Relaxed surfaces of PbGe7O16 (P1)

Miller indices refer to the conventional cell with roughly a = 8.8 Å, b = 7.1 Å, c = 14.2 Å, alpha = 90.0°, beta = 113.7°, gamma = 66.3°. A slab's termination, or an adsorbate's site, needn't be the most stable one. Unless it was free, the lattice is the bulk crystal's, which may come from another functional.

A (100) slab (28 Ge, 64 O and 4 Pb atoms), relaxed in r2SCAN with the first 48 atoms held:
96
Lattice="7.1053 0 0 -0.1079 14.1921 0 0 0 30.302" pbc="T T F"
O 5.542 3.909 12.083
O 2.117 7.329 12.084
O 5.752 10.724 12.065
O 2.187 0.129 12.155
Ge 3.467 1.291 12.4
Ge 7.013 4.799 12.392
Ge 0.042 11.722 12.393
O 4.964 0.401 12.501
Ge 3.464 8.378 12.451
O 4.896 7.404 12.711
O 1.446 10.746 12.748
O 1.114 3.603 12.806
O 6.895 5.847 13.784
O 3.185 2.077 13.939
O 6.957 12.581 13.893
O 3.261 9.193 13.991
Ge 2.181 3.496 14.177
O 3.23 4.894 14.226
Ge 5.865 7.215 14.155
Ge 2.256 10.596 14.292
Pb 5.713 14.15 14.305
O 6.84 8.63 14.512
O 7.078 1.52 14.733
O 3.273 11.986 14.655
O 5.061 7.005 15.684
O 1.457 3.482 15.79
O 1.316 10.439 15.757
Ge 6.989 9.472 16.042
Pb 3.439 5.807 16.052
O 4.725 13.909 16.076
Ge 0.117 2.413 16.212
Ge 3.359 12.821 16.201
O 1.822 7.003 16.437
O 5.625 10.52 16.392
O 1.923 13.788 16.44
O 5.783 3.366 16.535
O 0.002 8.63 17.573
O 3.557 11.85 17.636
O 0.397 1.495 17.673
O 3.694 4.783 17.802
Ge 0.979 7.229 17.942
Ge 4.74 10.587 17.904
Ge 1.138 14.181 17.946
Ge 4.793 3.446 17.982
O 3.872 1.98 18.216
O 3.836 9.115 18.185
O 7.008 5.898 18.315
O -0.001 12.918 18.325
O 1.959 11.184 7.746
O 1.333 9.853 7.838
Pb 7.005 2.17 8.288
O 1.542 3.722 8.387
O 5.536 3.543 9.134
O 2.024 6.606 9.106
O 5.706 10.301 9.137
Ge 0.261 9.815 9.274
O 1.784 13.621 9.319
Ge 2.24 11.955 9.368
Ge 2.077 4.864 9.462
O 3.808 11.954 10.134
O 0.08 8.327 10.18
O 0.324 1.569 10.346
O 1.151 10.916 10.29
O 3.431 4.845 10.525
Ge 4.668 3.566 10.587
Ge 1.269 7.153 10.583
Ge 4.78 10.59 10.611
Ge 1.077 0.112 10.78
O 3.615 2.201 10.929
O 0.544 5.512 10.862
O 3.676 9.27 10.961
O 6.975 12.998 11.201
O 2.278 7.073 19.141
O 2.177 0.137 19.407
O 5.536 10.926 19.43
O 5.634 3.773 19.494
Ge -0.032 4.782 19.69
Ge 3.462 8.237 19.66
Ge 3.513 1.215 19.76
Ge 6.824 12.058 19.805
O 1.394 3.873 19.851
O 4.872 0.123 20.082
O 0.157 8.369 20.066
O 1.123 11.091 20.202
O 4.679 7.255 20.43
O 2.776 9.123 21.016
Ge 1.086 9.559 20.984
O 3.357 2.211 21.131
Ge 6.278 7.368 21.109
Pb 3.005 4.301 21.214
O 6.822 5.722 21.191
O 6.68 12.991 21.276
Ge 6.02 0.37 21.364
O 6.417 1.58 22.371
O 0.122 9.489 22.502
O 6.647 8.152 22.69
